Relaxed structures: amorphous Si85Mg15 oxynitride with 19% N

A learned potential made each cell by melting and quenching, and DFT then relaxed it at 0 K.

A cell of the glass, with its volume free (Mg6N12O52Si32), relaxed in r2SCAN+rVV10:
102
Lattice="11.0196 0 0 0 11.0196 0 0 0 11.0196" pbc="T T T"
Si 0.564 5.26 0.041
O 4.206 7.236 0.197
Si 6.776 4.565 0.253
Si 3.468 10.744 0.317
Si 9.4 3.022 0.518
O 11.015 6.678 0.502
O 10.77 3.948 0.587
O 10.956 9.408 0.57
Mg 0.072 0.286 0.72
O 8.762 7.804 0.771
O 2.042 5.23 0.919
O 5.308 4.264 1.027
Si 7.57 8.901 0.987
N 8.155 4.144 1.111
Si 10.35 8.046 1.057
O 4.41 9.707 1.089
O 2.244 0.231 1.309
N 9.59 1.653 1.445
Si 4.816 8.148 1.407
O 8.098 10.184 1.716
O 6.381 8.123 1.759
Si 2.221 5.498 2.526
Si 5.147 4.319 2.689
O 10.383 8.028 2.722
Si 8.039 4.5 2.827
O 3.725 5.047 2.921
O 1.891 7.025 2.923
O 4.307 7.69 2.879
Si 2.14 0.062 2.964
Si 9.265 1.984 3.039
O 6.529 5.097 3.117
O 1.129 4.68 3.323
O 2.619 9.584 3.263
Mg 9.166 9.887 3.284
N 0.577 0.19 3.425
O 5.084 2.905 3.442
O 8.022 2.985 3.437
N 9.372 5.422 3.501
O 3.293 1.035 3.559
O 10.501 2.876 3.626
Si 2.92 8.081 3.554
Si 9.601 7.144 3.874
Si 10.717 4.399 4
O 9.262 0.782 4.166
N 8.363 8.184 4.246
Si 4.556 1.656 4.323
O 5.777 0.595 4.564
Si 10.863 0.642 4.818
O 10.791 7.06 5.071
O 2.968 7.959 5.191
N 5.622 8.927 5.407
Si 7.327 8.457 5.507
O 0.603 1.798 5.742
N 10.962 4.458 5.698
O 4.042 2.106 5.813
Si 6.06 10.562 5.791
O 10.418 10.485 5.879
Si 4.359 8.041 6.113
N 7.676 10.106 6.141
Si 11.002 6.032 6.3
O 4.909 6.512 6.292
Si 0.532 3.156 6.619
N 7.476 7.223 6.714
Mg 1.779 8.517 6.916
Si 9.182 10.307 6.939
O 5.156 0.068 7.025
O 1.387 6.43 7.102
Si 4.278 1.414 7.27
Si 6.153 6.326 7.3
O 1.845 3.816 7.409
O 9.889 6.215 7.42
O 6.396 4.765 7.53
O 3.671 8.517 7.493
O 9.486 8.849 7.627
Si 8.834 7.374 7.735
O 7.853 2.668 7.784
O 10.603 2.736 7.901
O 1.235 10.012 7.907
O 9.209 0.484 8.051
Si 1.91 5.298 8.288
N 2.991 1.165 8.383
Si 9.204 2.057 8.444
N 5.123 2.424 8.379
Si 6.509 3.379 8.362
O 5.801 7.098 8.755
O 3.278 5.906 8.891
Si 1.873 10.973 8.98
O 8.38 6.987 9.222
Mg 3.91 7.798 9.301
Mg 1.188 2.854 9.485
N 0.829 4.941 9.479
Si 3.933 2.052 9.596
O 0.916 0.903 9.942
O 6.7 3.739 9.917
Si 6.975 7.308 9.919
O 9.224 2.501 9.992
O 2.818 10.002 10.025
O 3.115 3.298 10.177
O 6.887 8.835 10.453
Mg 3.675 5.161 10.747
O 4.315 1.015 10.81
O 6.673 6.13 10.963

A cell of the glass, with its volume free (Mg5N12O51Si32), relaxed in r2SCAN+rVV10:
100
Lattice="10.9779 0 0 0 10.9779 0 0 0 10.9779" pbc="T T T"
Mg 8.97 2.735 0.127
O 7.343 5.389 0.141
O 5.085 3.899 0.197
O 0.161 8.943 0.2
O 8.74 10.051 0.168
Si 7.583 0.298 0.268
O 1.955 10.728 0.299
O 10.822 2.668 0.555
Si 0.783 5.776 0.636
O 6.235 10.42 0.642
Si 6.32 4.48 1.035
O 2.016 6.719 1.101
Mg 2.936 1.077 1.151
Si 1.033 9.872 1.219
O 7.39 3.332 1.562
N 8.276 0.902 1.763
Si 9.243 10.456 1.798
O 10.888 5.316 1.911
O 10.786 10.689 1.954
O 4.031 10.411 2.054
Si 5.56 10.823 2.072
O 5.684 1.467 2.183
O 5.687 5.33 2.214
N 1.836 9.02 2.536
Si 7.204 2.022 2.612
Si 2.348 7.374 2.571
O 3.96 7.301 2.737
O 8.703 9.238 2.697
O 6.619 7.643 2.86
N 2.269 0.896 3.105
Si 5.372 6.632 3.106
Si 2.827 10.286 3.235
O 1.163 3.565 3.254
O 6.326 10.186 3.336
Si 0.547 5.062 3.406
Si 7.331 8.928 3.507
O 1.624 6.292 3.602
Si 1.343 2.056 3.854
O 7.287 2.3 4.135
O 10.83 1.431 4.26
O 10.411 5.146 4.578
O 5.351 6.182 4.628
O 3.509 9.627 4.556
O 7.8 5.127 5.087
O 7.695 8.809 5.061
O 2.084 2.511 5.287
Si 10.685 0.523 5.582
Si 9.277 5.224 5.737
Si 6.275 5.396 5.687
Mg 6.263 1.892 5.764
O 9.634 10.295 5.763
O 1.182 10.73 5.784
N 4.307 0.79 5.952
Si 4.047 10.084 6.027
Si 2.943 1.591 6.242
N 5.517 4.032 6.247
Si 8.065 9.983 6.16
O 7.302 0.35 6.282
O 5.421 9.321 6.42
N 9.334 6.754 6.618
O 0.705 8.262 6.725
O 10.61 1.556 6.826
O 6.589 6.551 6.837
O 9.518 4.072 6.892
Si 1.339 9.729 7.106
N 2.998 9.433 7.276
Si 7.903 7.259 7.383
Si 10.81 7.086 7.451
O 2.292 1.628 7.695
N 7.717 8.964 7.673
O 3.39 6.569 7.814
O 6.106 2.247 7.908
Si 5.541 3.797 7.865
Si 5.973 9.335 7.944
Si 0.688 1.422 8.049
N 0.447 5.604 7.987
Si 10.412 4.247 8.271
Si 3.397 8.066 8.308
O 0.665 10.724 8.297
Mg 2.382 5.166 8.541
O 6.035 10.708 8.742
O 4.092 3.81 8.767
O 6.614 4.626 8.766
O 10.442 8.143 8.777
O 4.957 8.401 8.822
N 0.356 2.869 8.925
O 8.035 6.843 9.042
Si 6.234 1.256 9.18
O 2.092 8.095 9.429
O 9.184 4.411 9.485
Si 7.8 5.307 9.578
Mg 8.781 8.801 9.589
Si 0.586 7.967 9.994
N 7.641 1.454 10.075
O 4.907 1.586 10.068
Si 4.09 2.974 10.252
Si 1.049 3.049 10.574
O 1.389 4.7 10.562
O 10.857 6.628 10.609
N 2.619 2.55 10.841

A cell of the glass, with its volume free (Mg6N12O50Si31), relaxed in r2SCAN+rVV10:
99
Lattice="10.999 0 0 0 10.999 0 0 0 10.999" pbc="T T T"
Si 6.193 5.895 0.027
O 3.121 8.929 0.118
O 5.842 9.159 0.24
Mg 10.394 4.554 0.26
O 10.197 6.548 0.357
N 8.796 9.342 0.421
N 7.414 6.985 0.472
O 3.314 4.375 0.553
O 1.768 1.467 0.789
Si 4.692 3.581 0.832
O 9.565 0.777 1.042
Si 2.219 5.441 1.123
Mg 2.27 10.396 1.11
O 0.361 9.68 1.173
N 5.907 4.724 1.261
Si 8.846 6.49 1.254
Si 9.84 10.193 1.452
O 0.943 4.425 1.555
N 8.76 4.829 1.728
O 4.326 2.432 1.87
O 7.387 2.413 2.018
Si 7.259 4.092 2.13
O 2.57 6.544 2.166
Mg 1.351 2.519 2.347
O 3.23 0.092 2.645
O 9.114 7.326 2.616
O 9.449 9.935 3.023
Si 4.027 1.368 3.066
O 10.514 2.633 3.072
Mg 10.379 4.644 3.086
Si 6.821 2.157 3.552
O 5.514 1.202 3.733
N 6.634 3.876 3.738
Si 9.044 8.511 3.685
O 2.992 2.308 4.049
O 0.504 5.874 4.047
Mg 2.512 6.304 4.021
O 7.536 8.565 4.292
Si 9.647 2.266 4.376
N 3.873 4.926 4.439
N 8.081 1.503 4.517
Si 5.532 4.614 4.812
O 10.099 8.068 4.851
O 9.484 3.844 5.008
Si 3.471 3.461 5.184
Si 0.035 6.816 5.255
O 10.633 1.435 5.36
O 6.353 5.844 5.484
O 1.486 7.468 5.704
N 5.072 3.29 5.855
Si 7.358 8.77 5.898
Si 7.696 0.724 6.038
O 8.106 10.168 6.159
O 2.402 3.356 6.431
O 10.472 5.85 6.436
Si 9.62 4.469 6.533
O 5.852 8.854 6.477
O 6.175 0.936 6.554
O 8.065 7.49 6.608
Si 7.164 6.16 6.85
Si 10.264 1.546 6.928
O 3.684 7.585 6.867
O 8.676 1.418 7.108
Si 5.518 2.309 7.136
Si 2.142 7.921 7.139
O 8.186 4.927 7.163
N 10.426 3.219 7.416
Si 5.088 7.953 7.6
O 1.795 9.431 7.578
O 0.109 0.439 7.686
O 5.989 6.614 7.892
O 4.139 2.153 8.003
Si 2.885 3.17 7.997
O 6.587 2.916 8.18
O 1.543 6.946 8.282
Si 0.697 10.175 8.547
O 2.954 4.728 8.599
Si 0.176 3.266 8.898
N 1.699 2.525 8.991
O 4.675 8.703 8.953
Si 1.777 5.669 9.201
N 10.615 9.101 9.214
O 7.721 8.843 9.319
O 0.33 4.836 9.353
O 8.915 0.277 9.552
Si 6.67 3.301 9.733
Si 9.12 9.644 9.705
O 6.797 4.924 9.829
O 1.435 10.983 9.791
Si 1.228 1.522 10.296
N 10.606 2.378 10.263
O 7.982 2.586 10.403
O 5.284 2.868 10.481
Si 9.161 1.478 10.612
Si 4.518 8.422 10.571
O 1.848 6.271 10.708
O 4.87 6.787 10.685
Mg 0.447 8.058 10.913
Si 7.338 8.605 10.939

A cell of the glass, with its volume free (Mg5N12O51Si32), relaxed in r2SCAN+rVV10:
100
Lattice="10.7964 0 0 0 10.7964 0 0 0 10.7964" pbc="T T T"
O 10.437 5.434 0.197
O 7.408 1.945 0.322
O 4.374 3.923 0.373
Si 9.406 0.103 0.619
Si 5.919 1.333 0.588
Si 9.264 4.446 0.698
Si 6.747 9.373 0.746
O 0.036 10.105 1.007
O 2.048 5.356 1.12
Si 1.395 0.35 1.204
O 7.954 5.113 1.39
O 6.024 10.683 1.351
O 9.859 3.37 1.765
O 7.176 8.312 1.848
O 5.496 2.275 1.88
O 9.074 0.852 1.997
Si 4.64 3.645 1.978
O 2.461 10.242 2.012
O 0.799 1.485 2.204
Si 1.962 6.264 2.477
N 3.28 7.469 2.463
Si 10.081 1.999 2.614
N 5.424 5.089 2.642
O 3.241 3.138 2.657
O 0.551 6.916 2.659
Si 7.192 5.241 2.843
Mg 0.072 8.703 2.753
Si 3.006 9.068 2.976
Si 4.26 6.253 3.347
Si 7.824 8.215 3.347
O 9.227 8.887 3.519
O 7.655 6.598 3.597
O 7.779 4.027 3.774
N 2.815 5.401 3.761
O 4.295 9.591 3.792
O 1.692 9.226 4.076
Si 2.995 3.737 4.193
N 9.766 2.075 4.26
O 6.805 9.083 4.278
O 5.06 7.101 4.451
Si 5.316 8.699 4.704
Si 8.539 3.054 4.81
O 4.336 3.396 4.97
O 1.763 3.046 5.083
Mg 5.393 1.909 5.234
O 7.258 2.18 5.546
Si 2.016 9.595 5.65
O 2.786 0.241 5.786
Mg 10.341 0.921 5.853
O 8.894 3.618 6.339
N 5.095 8.925 6.331
O 2.661 8.362 6.371
O 0.513 9.925 6.35
Si 1.573 2.936 6.704
O 7.976 8.186 6.651
N 5.182 1.079 7.017
Si 7.507 3.011 7.022
O 3.351 6.179 7.025
Si 3.567 0.79 7.149
Si 4.088 7.657 7.123
O 0.342 2.002 7.238
O 6.419 4.201 7.159
O 1.494 4.413 7.311
Si 6.473 8.573 7.264
O 10.411 7.639 7.439
O 2.812 2.22 7.553
N 5.82 7.007 7.665
Si 8.843 7.28 7.712
Si 0.051 9.172 7.784
O 8.274 5.792 7.865
Si 6.634 5.585 8.029
Si 2.536 5.345 8.112
O 9.569 10.114 8.217
N 6.803 9.972 8.295
O 3.168 10.593 8.328
Si 6.056 0.814 8.435
N 7.561 1.931 8.352
O 3.794 8.161 8.635
O 3.732 4.481 8.9
O 1.103 9.273 8.974
Si 8.253 9.574 9.09
O 8.489 7.963 9.156
Mg 0.543 1.959 9.317
O 1.677 6.006 9.335
O 6.24 5.078 9.561
Si 2.368 10.098 9.627
Si 8.311 2.253 9.848
Mg 3.341 2.491 9.825
N 5.175 1.287 9.863
O 8.906 3.729 10.046
O 1.416 3.501 10.113
Si 4.715 5.089 10.078
O 9.676 1.264 10.197
Si 4.274 8.078 10.152
N 1.896 0.748 10.435
O 5.744 8.625 10.528
Si 1.176 5.042 10.585
O 4.263 6.526 10.626
O 3.137 9.116 10.691
N 8.18 9.975 10.743

A cell of the glass, with its volume free (Mg6N12O52Si32), relaxed in r2SCAN+rVV10:
102
Lattice="11.043 0 0 0 11.043 0 0 0 11.043" pbc="T T T"
Mg 5.566 0.034 0.123
Si 5.851 3.231 0.182
O 9.27 9.631 0.19
O 10.735 5.488 0.382
N 4.844 1.923 0.484
N 5.424 4.86 0.529
Si 1.189 1.492 0.592
Mg 7.081 8.457 0.641
O 0.492 3.006 0.68
O 7.344 3.167 0.999
O 8.164 6.514 1.063
O 3.063 7.877 1.214
O 10.896 8.268 1.173
N 0.177 0.303 1.339
Si 10.361 9.875 1.451
O 6.588 10.176 1.637
O 2.324 1.613 1.731
Si 3.905 1.657 1.829
Mg 6.988 5.219 1.944
Mg 0.488 6.387 2.049
Mg 4.013 4.935 2.068
O 4.33 0.193 2.427
O 9.286 1.768 2.429
Si 7.991 2.673 2.393
O 2.029 5.357 2.748
Si 3.634 8.02 2.706
Si 10.463 0.749 2.83
O 4.072 2.956 2.85
O 5.053 8.711 2.914
O 9.807 10.243 2.941
Si 5.543 10.255 2.907
O 8.427 4.156 2.997
N 6.677 2.006 3.175
O 5.747 4.703 3.346
O 10.435 5.795 3.435
O 3.934 6.585 3.464
O 2.444 8.824 3.451
Si 5.469 3.184 3.704
O 0.277 1.333 4.064
Si 9.475 4.776 4.129
Si 2.629 5.811 4.196
N 5.799 10.681 4.581
Si 6.567 1.187 4.659
O 10.101 3.478 4.905
O 2.946 4.52 5.135
Si 2.286 8.66 5.06
N 5.422 2.412 5.18
O 8.556 5.553 5.244
O 8.035 0.989 5.275
N 2.065 6.968 5.292
Si 11.003 2.234 5.417
O 0.863 9.319 5.429
O 9.345 9.69 5.546
O 3.653 9.252 5.713
Si 4.868 10.278 6.033
Si 9.018 0.116 6.23
O 1.215 2.906 6.208
Si 10.547 8.806 6.19
O 10.272 1.152 6.394
N 10.601 7.035 6.407
Si 2.415 3.952 6.59
Si 9.155 6.127 6.629
O 4.22 0.604 6.671
Si 4.801 2.13 6.701
Si 1.246 6.676 6.776
O 5.866 9.755 7.22
O 3.64 3.116 7.253
O 8.132 7.21 7.3
O 6.208 2.125 7.464
O 9.291 4.853 7.629
N 1.998 5.335 7.609
O 8.261 10.815 7.593
O 1.64 7.908 7.723
O 10.631 9.453 7.681
O 2.124 10.386 8.125
Si 1.061 9.29 8.373
Si 6.951 10.25 8.365
O 8.531 2.452 8.67
Si 6.957 1.954 8.881
Si 9.299 3.849 8.898
Si 7.871 7.375 8.88
O 4.377 5.45 9.163
Si 2.793 5.784 9.187
O 7.329 8.872 9.216
O 10.877 3.732 9.29
O 6.884 6.192 9.355
Mg 3.053 0.147 9.492
N 6.567 0.41 9.463
O 6.306 3.183 9.693
O 2.844 7.316 9.811
N 9.348 7.231 9.861
O 0.57 9.004 9.918
O 1.741 1.254 10.197
O 8.685 4.581 10.224
O 1.992 4.874 10.327
Si 5.503 5.997 10.271
Si 10.274 8.455 10.585
O 3.968 9.833 10.584
Si 0.546 4.207 10.661
Si 3.84 8.213 10.809
N 5.368 7.545 10.947
Si 9.159 5.916 10.974

A cell of the glass, with its volume free (Mg6N12O52Si32), relaxed in r2SCAN+rVV10:
102
Lattice="10.9962 0 0 0 10.9962 0 0 0 10.9962" pbc="T T T"
Si 7.859 10.81 0.049
O 2.646 2.584 0.237
O 4.334 0.471 0.273
Si 5.946 6.07 0.618
N 8.011 3.129 0.816
O 2.222 5.177 0.821
Si 10.65 10.374 0.803
N 9.145 0.038 1.314
Si 2.688 3.75 1.352
O 4.916 7.074 1.38
O 6.557 10.724 1.595
Si 4.971 0.021 1.692
Mg 9.519 2.076 1.805
O 4.245 3.844 1.836
O 6.941 5.529 1.776
O 0.914 9.888 1.804
Si 7.585 4.083 2.058
N 3.962 9.694 2.318
O 1.689 3.269 2.538
Si 2.228 9.321 2.528
O 4.786 1.347 2.629
O 2.593 7.71 2.553
Si 4.234 7.919 2.563
O 9.088 4.078 2.763
Si 4.944 2.918 2.952
Mg 7.852 10.462 3.067
N 6.569 3.37 3.305
O 10.543 2.004 3.518
Si 0.812 2.946 3.847
N 7.98 8.523 3.817
O 10.746 8.147 3.958
N 4.974 7.71 4.139
O 1.966 9.7 4.138
O 4.014 3.224 4.219
Si 9.576 4.603 4.215
O 9.084 6.091 4.231
O 0.149 4.339 4.44
O 6.008 10.133 4.386
Si 9.266 7.685 4.488
Si 6.497 8.6 4.549
O 7.726 1.255 4.644
Si 7.286 2.813 4.734
O 10.429 10.587 4.736
Si 0.448 9.392 4.777
Mg 3.901 9.974 4.846
O 1.71 2.254 5.018
Mg 9.664 1.2 5.222
O 8.659 3.628 5.241
O 4.045 0.848 5.269
Si 3.31 2.239 5.298
O 5.286 5.239 5.409
Si 5.003 6.827 5.646
Mg 5.954 0.463 5.862
O 6.339 2.956 6.112
N 9.282 7.695 6.224
N 6.405 7.844 6.235
O 0.762 8.824 6.274
Si 5.077 4.023 6.492
O 3.762 3.06 6.618
O 4.53 9.738 6.643
O 3.788 6.866 6.711
Si 7.89 7.144 7.044
O 7.693 5.594 7.121
Si 10.419 8.545 7.161
O 9.033 1.403 7.319
N 7.009 10.494 7.333
Mg 8.356 3.913 7.424
O 2.071 5.035 7.361
Si 5.828 9.275 7.397
O 9.801 9.992 7.471
N 10.531 3.624 7.587
N 4.929 4.798 8.002
Si 3.48 5.848 7.99
Si 8.509 10.816 7.987
Si 0.772 4.548 8.141
Si 10.176 2.14 8.323
O 0.404 1.123 8.421
O 10.818 7.722 8.519
O 8.018 7.887 8.503
O 5.602 8.573 8.847
O 7.046 3.497 9.141
O 2.72 0.852 9.334
O 1.32 9.652 9.318
Si 5.45 3.993 9.397
Si 1.239 0.258 9.511
N 3.222 6.367 9.491
O 4.693 2.578 9.611
O 8.793 10.847 9.571
O 9.332 2.465 9.668
O 0.806 4.969 9.672
Si 6.941 8.184 9.691
Si 0.41 8.408 9.875
Si 7.815 2.55 10.305
Si 3.653 1.628 10.383
Si 1.952 5.986 10.427
O 7.026 1.144 10.481
O 6.809 6.829 10.514
O 5.356 4.818 10.772
O 1.105 7.316 10.819
O 7.299 9.302 10.759
O 0.487 0.525 10.94
O 10.325 9.074 10.882
